Relaxed structures: R-3m PtCoO2(01-12) on I-42d CdSiAs2(101)

4 cells of PtCoO2(01-12) on 2 of CdSiAs2(101), with [2-1-10] along [010]; the film is strained by +4.8% and +0.8% in the plane and −1.9% along its normal. The learned potential PET-MAD placed the film on the substrate, for up to three pairs of terminations. DFT then relaxed up to 6 Å on each side of the interface, with the rest of the substrate held and the rest of the film rigid, and the same atoms of each slab alone.

The interface (40 As, 20 Cd, 20 Co, 40 O, 20 Pt and 20 Si atoms), relaxed in r2SCAN+rVV10:
160
Lattice="5.8999 0 0 0 12.4103 0 0 0 50.4" pbc="T T F"
As 0.9 6.639 6.786
Cd 2.827 5.122 7.26
Cd 2.498 8.332 8.06
As 1.248 10.627 8.35
As 4.672 3.935 8.507
Si 0.032 5.946 8.857
As 1.67 1.82 9.27
Si 2.625 12.159 9.431
As 4.634 7.859 9.55
Si 3.009 3.571 10.191
Si 5.855 9.783 10.153
As 1.493 5.361 10.652
As 4.479 11.655 10.674
Cd 0.1 1.312 11.399
Cd 2.928 7.386 11.514
As 1.22 9.309 12.112
As 4.198 3.092 12.155
Cd 0 4.995 12.776
Cd 2.95 11.2 12.776
As 1.475 0.805 13.635
As 4.425 7.01 13.635
Si 2.95 2.593 14.074
Si 0 8.799 14.074
As 1.713 4.495 14.722
As 4.663 10.7 14.722
Si 0 0.192 15.371
Si 2.95 6.397 15.371
As 4.425 1.981 15.81
As 1.475 8.186 15.81
Cd 0 3.996 16.669
Cd 2.95 10.201 16.669
As 4.186 5.898 17.318
As 1.237 12.103 17.318
Cd 2.95 1.594 17.967
Cd 0 7.8 17.967
As 1.475 3.61 18.825
As 4.425 9.815 18.825
Si 2.95 5.398 19.264
Si 0 11.603 19.264
As 4.663 1.095 19.913
As 1.713 7.3 19.913
Si 0 2.997 20.562
Si 2.95 9.202 20.562
As 4.425 4.785 21.001
As 1.475 10.991 21.001
Cd 2.95 0.596 21.859
Cd 0 6.801 21.859
As 1.237 2.497 22.508
As 4.186 8.703 22.508
Cd 2.95 4.399 23.157
Cd 0 10.604 23.157
As 4.425 0.209 24.016
As 1.475 6.415 24.016
Si 0 1.998 24.455
Si 2.95 8.203 24.455
As 4.663 3.9 25.104
As 1.713 10.105 25.104
Si 0 5.802 25.752
Si 2.95 12.007 25.752
As 1.475 1.385 26.192
As 4.425 7.59 26.192
Cd 2.95 3.4 27.05
Cd 0 9.605 27.05
As 1.287 5.335 27.687
As 4.164 11.436 27.747
Cd 5.829 0.98 28.265
Cd 2.774 7.442 28.285
As 4.476 3.127 29.056
As 1.313 9.274 29.5
Si 5.883 4.921 29.625
Si 2.949 10.93 29.768
As 4.846 7.004 30.007
As 1.849 0.576 30.073
Si 2.892 2.559 30.683
As 1.307 4.158 31.428
Cd 2.976 6.138 31.428
Cd 5.66 0.376 31.508
Si 5.871 8.532 31.534
As 4.405 10.446 31.595
As 4.358 2.624 32.454
O 5.787 5.892 33.45
O 2.888 5.932 33.604
O 2.809 12.161 33.566
O 5.863 12.153 33.663
Pt 5.827 7.865 33.873
Co 1.366 4.82 33.966
Co 4.356 4.762 34.014
Co 4.305 11.035 33.959
Pt 2.809 1.665 34.114
Pt 2.879 7.867 34.122
Co 1.406 11.058 34.067
Pt 5.894 1.66 34.203
O 5.806 9.854 34.438
O 2.824 3.66 34.529
O 5.857 3.66 34.542
O 2.867 9.857 34.477
O 1.38 5.288 35.822
O 4.359 5.294 35.827
O 4.335 11.475 35.842
O 1.394 11.472 35.862
Co 5.824 4.148 36.325
Co 2.86 4.151 36.318
Pt 1.361 7.227 36.333
Pt 4.39 7.239 36.306
Co 2.872 10.33 36.306
Co 5.806 10.327 36.295
Pt 1.409 1.024 36.352
Pt 4.333 1.008 36.391
O 1.399 2.994 36.81
O 4.337 2.992 36.812
O 1.381 9.185 36.799
O 4.352 9.193 36.793
O 2.865 4.629 38.146
O 5.814 4.627 38.148
O 2.865 10.827 38.137
O 5.813 10.829 38.128
Pt 2.864 0.378 38.617
Pt 5.814 0.378 38.617
Co 1.389 3.479 38.619
Co 4.339 3.479 38.619
Pt 2.864 6.583 38.617
Pt 5.814 6.583 38.617
Co 1.389 9.684 38.619
Co 4.339 9.684 38.619
O 2.865 2.342 39.096
O 5.814 2.342 39.096
O 2.865 8.548 39.096
O 5.814 8.548 39.096
O 1.39 3.975 40.427
O 4.34 3.975 40.427
O 1.39 10.18 40.427
O 4.34 10.18 40.427
Co 2.864 2.841 40.919
Co 5.814 2.841 40.919
Pt 1.389 5.942 40.868
Pt 4.339 5.942 40.868
Co 2.864 9.046 40.919
Co 5.814 9.046 40.919
Pt 1.389 12.147 40.868
Pt 4.339 12.147 40.868
O 1.39 1.702 41.365
O 4.34 1.702 41.365
O 1.39 7.908 41.365
O 4.34 7.908 41.365
O 2.864 3.311 42.769
O 5.814 3.311 42.769
O 2.864 9.516 42.769
O 5.814 9.516 42.769
Pt 2.863 5.316 43.109
Pt 5.813 5.316 43.109
Pt 2.863 11.521 43.109
Pt 5.813 11.521 43.109
Co 1.39 2.083 43.164
Co 4.34 2.083 43.164
Co 1.39 8.288 43.164
Co 4.34 8.288 43.164
O 2.863 1.007 43.615
O 5.813 1.007 43.615
O 2.863 7.212 43.615
O 5.813 7.212 43.615

The strained slab of R-3m PtCoO2(01-12) alone (20 Co, 40 O and 20 Pt atoms), relaxed in r2SCAN+rVV10:
80
Lattice="5.8999 0 0 0 12.4103 0 0 0 23.04" pbc="T T F"
O 2.862 5.992 6.482
O 5.812 5.992 6.482
O 2.862 12.197 6.481
O 5.812 12.197 6.482
Pt 2.862 1.685 7.005
Pt 5.812 1.684 7.005
Co 1.386 4.926 6.953
Co 4.337 4.926 6.953
Pt 2.862 7.889 7.005
Pt 5.812 7.89 7.005
Co 1.387 11.131 6.953
Co 4.336 11.131 6.953
O 2.861 3.695 7.367
O 5.812 3.695 7.367
O 2.861 9.9 7.367
O 5.811 9.9 7.367
O 1.387 5.296 8.761
O 4.337 5.296 8.761
O 1.387 11.501 8.761
O 4.337 11.501 8.761
Co 2.862 4.145 9.205
Co 5.812 4.145 9.205
Co 2.862 10.35 9.205
Co 5.812 10.35 9.205
Pt 1.387 1.038 9.26
Pt 4.337 1.038 9.26
Pt 1.387 7.244 9.26
Pt 4.337 7.243 9.26
O 1.387 2.999 9.705
O 4.337 2.999 9.705
O 1.387 9.204 9.705
O 4.337 9.204 9.705
O 2.862 4.633 11.041
O 5.812 4.633 11.041
O 2.862 10.838 11.041
O 5.812 10.838 11.041
Pt 2.862 0.388 11.52
Pt 5.812 0.388 11.52
Co 1.387 3.489 11.521
Co 4.337 3.489 11.521
Pt 2.862 6.593 11.52
Pt 5.812 6.593 11.52
Co 1.387 9.694 11.521
Co 4.337 9.694 11.521
O 2.862 2.353 11.998
O 5.812 2.353 11.998
O 2.862 8.558 11.998
O 5.812 8.558 11.998
O 1.388 3.985 13.329
O 4.338 3.985 13.329
O 1.388 10.19 13.329
O 4.338 10.19 13.329
Co 2.862 2.851 13.821
Co 5.812 2.851 13.821
Pt 1.387 5.952 13.77
Pt 4.337 5.952 13.77
Co 2.862 9.056 13.821
Co 5.812 9.056 13.821
Pt 1.387 12.157 13.77
Pt 4.337 12.157 13.77
O 1.388 1.713 14.267
O 4.338 1.713 14.267
O 1.388 7.918 14.267
O 4.338 7.918 14.267
O 2.862 3.321 15.672
O 5.812 3.321 15.672
O 2.862 9.526 15.672
O 5.812 9.526 15.672
Pt 2.861 5.326 16.012
Pt 5.811 5.326 16.012
Pt 2.861 11.531 16.012
Pt 5.811 11.531 16.012
Co 1.388 2.093 16.066
Co 4.338 2.093 16.066
Co 1.388 8.298 16.066
Co 4.338 8.298 16.066
O 2.861 1.017 16.517
O 5.811 1.017 16.517
O 2.861 7.222 16.517
O 5.811 7.222 16.517
